Relaxed structures from a DFT study of interstitial H in a stack of orthorhombic Hf0.5Zr0.5O2 between TiN(111) electrodes

They can include metastable forms and reference structures, such as a clean host or a free molecule. Learned potentials proposed many of the starting structures, and made any amorphous part.

A periodic cell (Hf36N60O144Ti80Zr36, net moment 1.1 μB), relaxed in r2SCAN:
356
Lattice="15.1531 0 0 0 10.5307 0 -2.4378 1.1262 24.9902" pbc="T T T"
Ti 11.775 0.083 -0.002
Ti 8.75 0.152 -0.002
Ti 1.095 2.752 0.04
Ti 4.079 2.847 0.022
Ti 10.157 2.766 0.015
Ti 1.096 8.025 0.039
Ti 4.096 8.113 0.013
Ti 2.663 0.171 0.08
Ti 2.653 5.431 0.071
N 7.177 1.086 1.047
N 10.216 6.297 0.999
N 1.111 1.021 1.142
N 10.25 1.022 1.086
N 4.149 1.081 1.124
N 13.254 1.052 1.094
N 2.596 3.674 1.14
N 5.641 3.722 1.073
N 8.689 3.698 1.058
N 11.723 3.666 1.063
N 14.738 3.667 1.099
N 1.111 6.289 1.139
N 4.139 6.342 1.121
N 7.17 6.346 1.062
N 13.238 6.297 1.071
N 2.601 8.941 1.145
N 8.69 8.941 1.066
N 11.741 8.917 1.094
N 14.752 8.937 1.123
N 5.65 8.983 1.095
Ti 10.213 4.581 2.242
Ti 8.688 7.188 2.226
Ti 2.618 1.946 2.337
Ti 8.683 1.931 2.266
Ti 11.737 1.93 2.273
Ti 14.744 1.917 2.322
Ti 5.652 1.955 2.269
Ti 13.242 4.537 2.276
Ti 1.113 4.554 2.327
Ti 4.138 4.573 2.323
Ti 7.178 4.557 2.253
Ti 2.615 7.206 2.338
Ti 5.655 7.225 2.262
Ti 11.732 7.193 2.262
Ti 14.742 7.174 2.324
Ti 1.101 9.826 2.33
Ti 4.152 9.838 2.322
Ti 7.178 9.83 2.261
Ti 10.212 9.835 2.301
Ti 13.244 9.8 2.295
N 5.661 0.198 3.514
N 8.703 0.18 3.502
N 11.73 0.169 3.531
N 7.181 2.815 3.497
N 10.215 2.806 3.507
N 13.233 2.804 3.542
N 8.703 5.443 3.484
N 11.722 5.433 3.507
N 5.658 5.456 3.509
N 7.187 8.078 3.497
N 10.216 8.061 3.505
N 13.228 8.063 3.547
N 2.618 0.17 3.57
N 14.743 0.173 3.567
N 1.1 2.804 3.575
N 4.134 2.809 3.554
N 2.617 5.433 3.572
N 14.741 5.433 3.558
N 1.099 8.068 3.574
N 4.137 8.07 3.551
Ti 7.194 1.029 4.714
Ti 8.707 3.692 4.708
Ti 7.178 6.311 4.702
Ti 10.208 6.335 4.741
Ti 8.7 8.953 4.718
Ti 1.114 1.043 4.84
Ti 4.132 1.049 4.789
Ti 13.208 1.029 4.801
Ti 10.212 1.065 4.755
Ti -0.415 3.69 4.784
Ti 2.634 3.692 4.827
Ti 5.651 3.675 4.755
Ti 11.71 3.687 4.78
Ti 1.122 6.308 4.834
Ti 4.132 6.305 4.798
Ti 13.203 6.294 4.785
Ti 11.712 8.948 4.793
Ti -0.413 8.955 4.794
Ti 2.635 8.95 4.821
Ti 5.666 8.952 4.755
N 5.703 1.942 5.936
N 8.702 1.921 5.928
N 10.208 4.539 5.932
N 7.193 4.576 5.87
N 5.673 7.205 5.932
N 8.696 7.181 5.925
N 10.196 9.81 5.936
N 7.185 9.866 5.905
N -0.432 1.923 6.005
N 2.642 1.898 6.014
N 11.721 1.954 5.967
N 4.162 4.539 5.993
N 1.106 4.566 6.005
N 13.184 4.593 6
N -0.436 7.189 5.993
N 2.633 7.165 5.997
N 11.713 7.215 5.965
N 1.096 9.829 6.005
N 4.164 9.814 5.959
N 13.174 9.858 6.008
Ti 7.23 2.865 7.013
Ti 5.734 5.427 7.005
Ti 8.688 5.392 7.042
Ti 7.2 8.118 6.988
Ti 5.652 10.737 7.024
Ti 1.098 2.819 7.143
Ti 4.218 2.788 7.145
Ti 10.218 2.762 7.115
Ti 13.254 2.869 7.101
Ti -0.46 5.426 7.114
Ti 11.635 5.501 7.088
Ti 10.212 8.038 7.114
Ti 1.085 8.082 7.143
Ti 4.2 8.092 7.113
Ti 13.242 8.129 7.094
Ti -0.485 10.688 7.126
Ti 8.697 10.685 7.051
Ti 11.618 10.774 7.107
Ti 2.659 5.379 7.176
Ti 2.678 10.622 7.172
O 5.822 9.012 8.132
O 5.85 3.683 8.191
O 7.167 6.356 8.157
O 1.215 1.111 8.35
O -0.552 3.527 8.441
O 8.712 3.625 8.432
O 1.158 6.401 8.365
O -0.578 8.784 8.437
O 4.242 0.932 8.486
O 9.929 1.029 8.492
O 9.959 6.274 8.465
O 8.705 8.825 8.458
Zr 2.681 2.269 9.546
Zr 10.465 4.485 9.57
Zr 0.743 4.73 9.581
Zr 2.622 7.553 9.573
Zr 10.459 9.767 9.57
Zr 0.719 9.988 9.578
Zr 8.095 1.858 9.726
Zr 13.118 1.73 9.828
Zr 4.931 4.439 9.837
Zr 13.093 7.029 9.827
Zr 8.102 7.116 9.776
Zr 4.835 9.659 9.785
O 6.666 0.6 10.613
O 6.647 3.178 10.722
O 11.739 3.2 10.701
O 6.657 5.845 10.698
O 6.613 8.444 10.701
O 11.711 8.469 10.711
O 11.712 0.567 10.819
O 11.706 5.832 10.812
O 1.783 0.727 11.004
O 1.383 3.278 10.976
O -0.811 5.563 11.033
O 1.771 5.987 11.035
O 1.319 8.56 11.023
O 9.177 0.509 11.084
O 9.203 3.132 11.12
O 9.175 5.779 11.073
O -0.809 10.814 11.073
O 4.011 2.914 11.154
O 9.171 8.382 11.18
O 3.951 8.165 11.255
O -1.111 2.808 11.442
O 13.995 8.054 11.483
O 4.388 10.705 11.597
O 4.397 5.424 11.656
Hf 7.738 9.752 11.935
Hf 5.535 1.806 12
Hf 10.572 1.848 12.046
Hf 12.91 4.417 12.033
Hf 7.752 4.477 11.962
Hf 5.513 7.086 12.02
Hf 10.581 7.11 12.065
Hf 12.897 9.687 12.054
Hf 0.485 1.795 12.202
Hf 2.709 4.45 12.175
Hf 0.469 7.066 12.22
Hf 2.707 9.709 12.159
O 6.896 0.672 13.238
O 11.899 0.626 13.316
O 6.463 3.305 13.256
O 11.521 3.271 13.283
O 6.9 5.939 13.267
O 11.907 5.89 13.307
O 11.512 8.537 13.295
O 6.458 8.577 13.252
O 1.433 3.172 13.47
O 1.772 5.802 13.502
O 1.427 8.437 13.493
O 1.771 11.073 13.489
O 8.859 3.997 13.744
O 9.528 1.368 13.793
O 9.53 6.627 13.798
O 8.841 9.274 13.756
O -0.606 1.284 13.919
O 4.536 1.413 13.906
O -1.253 3.978 13.862
O 3.776 3.956 13.937
O -0.607 6.546 13.935
O 4.54 6.687 13.94
O -1.26 9.248 13.881
O 3.771 9.235 13.946
Zr 7.837 2.246 14.562
Zr 12.895 2.209 14.618
Zr 10.514 4.843 14.593
Zr 5.461 4.874 14.557
Zr 7.833 7.515 14.558
Zr 12.896 7.481 14.625
Zr 5.455 10.137 14.554
Zr 10.498 10.113 14.594
Zr 2.84 2.171 14.728
Zr 2.834 7.443 14.737
Zr 0.396 4.795 14.762
Zr 0.402 10.066 14.756
O 6.867 0.848 15.848
O 6.487 3.493 15.842
O 6.479 8.755 15.843
O 11.882 0.853 15.898
O 11.525 3.482 15.874
O 6.874 6.11 15.856
O 11.884 6.116 15.888
O 11.521 8.75 15.876
O 1.768 0.861 16.011
O 1.435 3.483 16.033
O 1.768 6.128 16.02
O 1.428 8.752 16.044
O 8.88 2.823 16.338
O 8.875 8.088 16.337
O -1.223 2.808 16.405
O 4.447 5.431 16.364
O 9.503 5.433 16.375
O -1.231 8.068 16.418
O 4.445 10.702 16.361
O 9.493 10.708 16.377
O 3.829 2.811 16.456
O -0.618 5.441 16.496
O 3.825 8.08 16.462
O -0.621 10.707 16.493
Hf 5.509 1.895 17.101
Hf 10.517 1.902 17.139
Hf 7.834 4.525 17.126
Hf 5.506 7.159 17.096
Hf 10.52 7.17 17.125
Hf 7.824 9.795 17.123
Hf 2.809 4.543 17.22
Hf 12.864 4.521 17.168
Hf 2.81 9.808 17.221
Hf 12.86 9.79 17.171
Hf 0.421 1.898 17.261
Hf 0.421 7.165 17.27
O 6.505 3.237 18.4
O 11.509 3.269 18.434
O 6.834 5.881 18.425
O 11.861 5.901 18.439
O 6.49 8.508 18.414
O 11.506 8.528 18.431
O 6.831 11.147 18.436
O 1.748 5.819 18.526
O 1.75 11.089 18.518
O 11.854 11.161 18.454
O 1.44 3.192 18.59
O 1.444 8.458 18.595
O 4.444 1.351 18.788
O 4.44 6.618 18.776
O 9.475 1.39 18.881
O -1.262 3.985 18.914
O 3.83 3.962 18.924
O 8.839 3.998 18.92
O 9.476 6.638 18.861
O 3.827 9.235 18.932
O -1.263 9.254 18.915
O 8.837 9.269 18.885
O -0.621 1.352 19.007
O -0.619 6.617 19.014
Zr 7.836 2.229 19.738
Zr 12.867 2.247 19.722
Zr 5.455 4.872 19.664
Zr 10.482 4.895 19.693
Zr 7.839 7.479 19.699
Zr 12.862 7.516 19.718
Zr 10.466 10.15 19.706
Zr 5.444 10.15 19.683
Zr 2.88 2.165 19.774
Zr 0.382 4.814 19.793
Zr 2.894 7.429 19.778
Zr 0.386 10.079 19.786
O 1.7 0.954 21.038
O 6.43 3.551 20.995
O 11.413 3.545 21.056
O 4.2 5.777 21.109
O 1.707 6.218 21.054
O 6.768 6.153 21.092
O 11.88 6.176 21.06
O 6.424 8.79 21.059
O 11.441 8.82 21.053
O 4.183 11.039 21.128
O 6.737 11.431 21.097
O 11.901 11.446 21.087
O 1.408 3.594 21.241
O 1.398 8.856 21.242
O 8.921 8.205 21.327
O -1.263 2.976 21.408
O 3.868 3.09 21.427
O 9.401 5.623 21.374
O -1.256 8.239 21.407
O 3.86 8.339 21.435
O 9.416 10.913 21.364
O 8.845 2.929 21.472
O -0.717 5.524 21.488
O -0.703 10.791 21.488
Hf 7.89 9.802 22.119
Hf 0.283 1.941 22.175
Hf 5.332 1.999 22.215
Hf 7.874 4.62 22.166
Hf 2.849 4.741 22.231
Hf 0.274 7.192 22.188
Hf 5.35 7.228 22.213
Hf 2.83 9.97 22.22
Hf 10.485 2.013 22.264
Hf 12.79 4.642 22.275
Hf 10.466 7.262 22.273
Hf 12.814 9.891 22.257
O 12.205 3.04 23.623
O 4.601 5.684 23.607
O 11.084 5.653 23.585
O 12.228 8.313 23.624
O 10.975 10.95 23.624
O 4.741 11.066 23.644
O 6.35 3.056 23.658
O 1.63 5.752 23.666
O 1.629 11.033 23.654
O 7.771 11.002 23.766
O 0.204 3.053 23.853
O 0.214 8.33 23.854
Ti 10.785 3.928 24.918
Ti 4.729 4.014 24.917
Ti 9.315 6.509 24.914
Ti 6.196 6.582 24.919
Ti 10.843 9.203 24.934
Ti 4.684 9.285 24.917
Ti 3.211 1.302 24.98
Ti 12.326 1.297 24.964
Ti 3.226 6.597 24.963
Ti 12.342 6.57 24.952
Ti 7.796 9.216 24.986

A periodic cell (HHf36N60O144Ti80Zr36), relaxed in HSE06:
357
Lattice="15.1531 0 0 0 10.5307 0 -2.4378 1.1262 24.9902" pbc="T T T"
Ti 8.84 0.115 0.024
Ti 11.899 0.064 0.035
Ti 5.733 0.195 0.014
Ti 1.18 2.771 0.048
Ti 11.879 5.368 0.005
Ti 5.754 5.506 -0.002
Ti 1.183 8.052 0.036
Ti 4.155 8.094 0.049
Ti 2.799 0.198 0.098
Ti 10.215 2.757 0.056
Ti 4.145 2.854 0.053
Ti 2.803 5.444 0.079
Ti 10.321 8.112 0.052
N 10.311 6.309 1.026
N 1.205 1.035 1.137
N 10.343 1.019 1.104
N 4.25 1.115 1.135
N 7.271 1.105 1.067
N 13.339 1.073 1.107
N 2.681 3.699 1.136
N 5.734 3.734 1.082
N 8.788 3.716 1.094
N 11.786 3.653 1.088
N 14.821 3.692 1.101
N 1.208 6.303 1.131
N 13.324 6.323 1.094
N 4.231 6.37 1.144
N 7.269 6.359 1.094
N 8.791 8.942 1.107
N 11.815 8.919 1.129
N 2.693 8.976 1.143
N 5.733 8.989 1.108
N 14.845 8.955 1.126
Ti 7.288 4.542 2.249
Ti 5.705 1.94 2.282
Ti 14.816 1.899 2.324
Ti 2.703 1.976 2.309
Ti 8.757 1.979 2.274
Ti 11.854 1.965 2.277
Ti 1.226 4.554 2.314
Ti 4.205 4.625 2.307
Ti 10.284 4.591 2.258
Ti 13.319 4.557 2.271
Ti 14.809 7.145 2.336
Ti 2.699 7.25 2.313
Ti 5.732 7.205 2.263
Ti 8.77 7.225 2.253
Ti 11.853 7.221 2.269
Ti 1.189 9.837 2.312
Ti 7.298 9.826 2.256
Ti 13.316 9.814 2.282
Ti 4.25 9.883 2.299
Ti 10.272 9.851 2.328
N -0.324 0.193 3.549
N 5.748 0.218 3.514
N 8.786 0.196 3.513
N 11.815 0.179 3.536
N 1.189 2.823 3.549
N 7.263 2.826 3.499
N 10.296 2.812 3.518
N 13.318 2.814 3.535
N 11.811 5.443 3.51
N -0.318 5.454 3.541
N 5.743 5.474 3.512
N 8.783 5.45 3.495
N 7.275 8.092 3.51
N 10.301 8.07 3.521
N 13.313 8.078 3.543
N 2.709 0.189 3.552
N 4.217 2.827 3.551
N 2.708 5.458 3.562
N 1.19 8.086 3.553
N 4.219 8.083 3.553
Ti 7.284 1.01 4.707
Ti -0.348 3.717 4.726
Ti 8.773 3.709 4.738
Ti 7.27 6.303 4.714
Ti 4.202 1.043 4.8
Ti 13.288 1.018 4.803
Ti 1.211 1.08 4.807
Ti 10.292 1.092 4.774
Ti 2.726 3.708 4.817
Ti 5.745 3.704 4.755
Ti 11.801 3.689 4.772
Ti 1.233 6.346 4.811
Ti 4.191 6.306 4.805
Ti 13.286 6.296 4.793
Ti 10.299 6.362 4.756
Ti -0.336 8.98 4.754
Ti 2.732 8.981 4.808
Ti 5.76 8.98 4.77
Ti 8.764 8.965 4.756
Ti 11.794 8.957 4.801
N 8.761 1.932 5.921
N 5.785 1.957 5.932
N 11.815 1.95 5.937
N 10.291 4.538 5.931
N 7.263 4.59 5.852
N -0.345 7.212 5.945
N 5.762 7.217 5.934
N 8.777 7.187 5.925
N 4.247 9.821 5.94
N 10.277 9.821 5.942
N 7.253 9.891 5.904
N 2.729 1.907 5.979
N -0.349 1.954 5.954
N 1.194 4.587 5.961
N 4.25 4.572 5.973
N 13.264 4.585 5.955
N 2.722 7.178 5.988
N 11.812 7.225 5.952
N 1.193 9.847 5.952
N 13.246 9.86 5.985
Ti 7.311 2.914 7
Ti -0.373 5.427 7.041
Ti 5.833 5.424 6.985
Ti 8.74 5.396 7.013
Ti 11.734 5.508 7.043
Ti 7.304 8.153 6.978
Ti -0.386 10.697 7.041
Ti 5.728 10.739 7.004
Ti 8.762 10.71 7.013
Ti 1.181 2.834 7.08
Ti 4.272 2.839 7.118
Ti 10.314 2.751 7.092
Ti 13.358 2.884 7.055
Ti 10.313 8.003 7.096
Ti 1.158 8.097 7.095
Ti 4.272 8.118 7.094
Ti 13.358 8.153 7.057
Ti 2.764 10.653 7.117
Ti 11.717 10.795 7.128
Ti 2.726 5.372 7.167
O 5.884 9.023 8.147
O 5.912 3.715 8.185
O 7.3 6.366 8.166
O 1.278 1.156 8.288
O -0.458 3.587 8.33
O 1.209 6.426 8.322
O -0.473 8.85 8.334
O 8.772 3.634 8.396
O 10.17 6.218 8.351
O 4.271 0.94 8.463
O 9.834 1.044 8.5
O 8.822 8.774 8.521
Zr 2.715 2.331 9.482
Zr 10.453 4.465 9.533
Zr 0.723 4.789 9.536
Zr 0.783 10.021 9.486
Zr 2.613 7.588 9.563
Zr 10.531 9.807 9.569
Zr 4.79 9.683 9.746
Zr 13.016 1.636 9.777
Zr 8.066 1.858 9.76
Zr 4.922 4.453 9.806
Zr 12.982 7.037 9.88
Zr 7.981 7.209 9.873
O 11.455 8.241 10.531
O 6.66 0.655 10.665
O 11.661 3.11 10.684
O 6.617 3.216 10.735
O 6.598 5.905 10.74
O 6.532 8.503 10.742
O 11.678 5.722 10.847
O -0.82 10.826 10.819
O 1.382 3.319 10.878
O 11.716 11.019 10.949
O 1.765 0.767 10.952
O -0.869 5.628 11.026
O 9.123 5.777 10.964
O 1.698 6.035 11.009
O 1.249 8.587 10.968
O 3.994 2.951 11.119
O 9.151 3.115 11.12
O 9.153 11.008 11.057
O 14.037 2.864 11.255
O 3.893 8.191 11.259
O 9.001 8.309 11.38
O 13.859 8.152 11.496
O 4.337 5.46 11.599
O 4.346 10.728 11.559
Hf 5.476 1.824 12.022
Hf 12.859 4.338 12.009
Hf 7.718 4.498 11.972
Hf 7.684 9.775 12.008
Hf 0.448 1.831 12.065
Hf 10.515 1.815 12.1
Hf 2.662 4.496 12.123
Hf 5.43 7.11 12.067
Hf 10.547 7.09 12.077
Hf 2.654 9.738 12.12
Hf 0.367 7.111 12.179
Hf 13.073 9.918 12.305
O 11.537 8.53 13.236
O 6.79 0.67 13.291
O -0.991 0.928 13.308
O 11.535 3.213 13.283
O 6.416 3.31 13.274
O 11.834 5.836 13.333
O 6.817 5.928 13.298
O 6.397 8.575 13.298
O 1.361 3.21 13.382
O 1.352 8.496 13.439
O 11.714 11.126 13.426
O 1.664 0.64 13.455
O 1.705 5.853 13.458
O 8.823 3.982 13.727
O 9.392 1.352 13.793
O 9.464 6.613 13.82
O 8.754 9.275 13.845
O 4.437 1.404 13.92
O -1.242 3.831 13.857
O 3.711 3.964 13.903
O -0.701 6.497 13.891
O 4.44 6.675 13.947
O 3.697 9.255 13.936
O -1.295 9.157 14.093
Zr 7.755 2.248 14.594
Zr 10.459 4.808 14.605
Zr 5.384 4.875 14.584
Zr 12.805 7.431 14.633
Zr 7.772 7.5 14.589
Zr 5.376 10.135 14.601
Zr 10.404 10.087 14.647
Zr 12.966 2.147 14.698
Zr 2.74 2.2 14.684
Zr 0.364 4.82 14.709
Zr 2.723 7.481 14.699
Zr 0.36 10.188 14.776
H -0.084 1.719 15.111
O 11.839 0.804 15.935
O 6.791 0.856 15.879
O 11.467 3.435 15.852
O 6.413 3.498 15.857
O 6.782 6.113 15.879
O 11.791 6.074 15.905
O 6.401 8.746 15.871
O 11.412 8.695 15.873
O 1.832 0.785 16.021
O 1.376 3.482 15.973
O 1.689 6.119 15.977
O 1.321 8.74 15.985
O 3.746 2.797 16.439
O 8.808 2.817 16.353
O 4.379 5.415 16.389
O 9.421 5.412 16.379
O 8.779 8.069 16.383
O 4.426 10.653 16.43
O 9.422 10.698 16.412
O -0.688 5.38 16.456
O -1.391 7.97 16.506
O 3.722 8.057 16.453
O -1.428 2.765 16.577
O -0.665 10.599 16.564
Hf 0.337 1.86 17.149
Hf 5.405 1.88 17.134
Hf 5.408 7.151 17.124
Hf 10.457 1.881 17.154
Hf 2.722 4.53 17.209
Hf 7.752 4.516 17.151
Hf 12.767 4.521 17.19
Hf 0.322 7.143 17.237
Hf 10.425 7.136 17.15
Hf 12.763 9.734 17.188
Hf 2.727 9.774 17.22
Hf 7.738 9.785 17.158
O 6.417 3.23 18.415
O 6.73 5.872 18.448
O 6.403 8.501 18.441
O 1.339 3.203 18.513
O 11.409 3.263 18.459
O 1.655 5.83 18.5
O 11.75 5.889 18.464
O 1.354 8.466 18.539
O 11.413 8.511 18.457
O 1.66 11.102 18.503
O 6.737 11.14 18.473
O 11.763 11.141 18.467
O 4.343 6.611 18.831
O 4.348 1.348 18.854
O 9.388 1.367 18.907
O 3.726 3.958 18.932
O 8.748 3.98 18.947
O 9.371 6.605 18.897
O 8.752 9.25 18.924
O -0.699 1.354 18.988
O -1.382 4.009 18.971
O -0.706 6.607 19.003
O -1.37 9.24 18.961
O 3.73 9.228 18.97
Zr 2.724 2.174 19.729
Zr 7.741 2.214 19.737
Zr 12.808 2.233 19.711
Zr 5.359 4.858 19.681
Zr 10.394 4.868 19.722
Zr 7.741 7.471 19.716
Zr 12.785 7.499 19.733
Zr 0.288 10.101 19.75
Zr 5.349 10.145 19.719
Zr 10.394 10.139 19.72
Zr 0.287 4.818 19.761
Zr 2.752 7.434 19.753
O 6.334 3.527 20.997
O 1.619 6.182 21.042
O 1.619 11.453 21.036
O 11.33 3.53 21.099
O 6.695 6.132 21.109
O 11.79 6.154 21.058
O 6.331 8.776 21.078
O 11.351 8.795 21.091
O 6.682 11.419 21.124
O 11.818 11.432 21.061
O 1.319 3.553 21.159
O 4.162 5.666 21.205
O 1.309 8.82 21.162
O 4.165 10.932 21.247
O -1.344 2.937 21.419
O 3.745 2.984 21.414
O 9.326 5.579 21.423
O -1.346 8.198 21.425
O 3.737 8.232 21.438
O 8.81 8.174 21.361
O 9.362 10.867 21.396
O 8.758 2.895 21.473
O -0.787 5.495 21.476
O -0.782 10.757 21.471
Hf 0.186 1.905 22.183
Hf 10.4 1.97 22.245
Hf 2.74 4.644 22.189
Hf 7.783 4.56 22.196
Hf 0.185 7.173 22.185
Hf 5.269 7.212 22.233
Hf 7.808 9.791 22.152
Hf 2.728 9.898 22.19
Hf 5.268 2.007 22.253
Hf 12.727 4.629 22.293
Hf 10.366 7.217 22.257
Hf 12.732 9.887 22.285
O 6.43 3.07 23.646
O 11.092 5.674 23.621
O 11.046 10.95 23.623
O 12.277 3.07 23.67
O 1.746 5.742 23.691
O 4.784 5.748 23.692
O 12.303 8.331 23.669
O 1.74 11.023 23.687
O 4.894 11.095 23.723
O 0.301 3.071 23.834
O 0.313 8.35 23.837
O 7.86 10.991 23.804
Ti 10.865 3.973 24.948
Ti 4.857 4.05 24.93
Ti 12.413 1.391 24.965
Ti 6.272 6.582 24.984
Ti 12.422 6.667 24.957
Ti 10.943 9.235 24.973
Ti 4.785 9.338 24.954
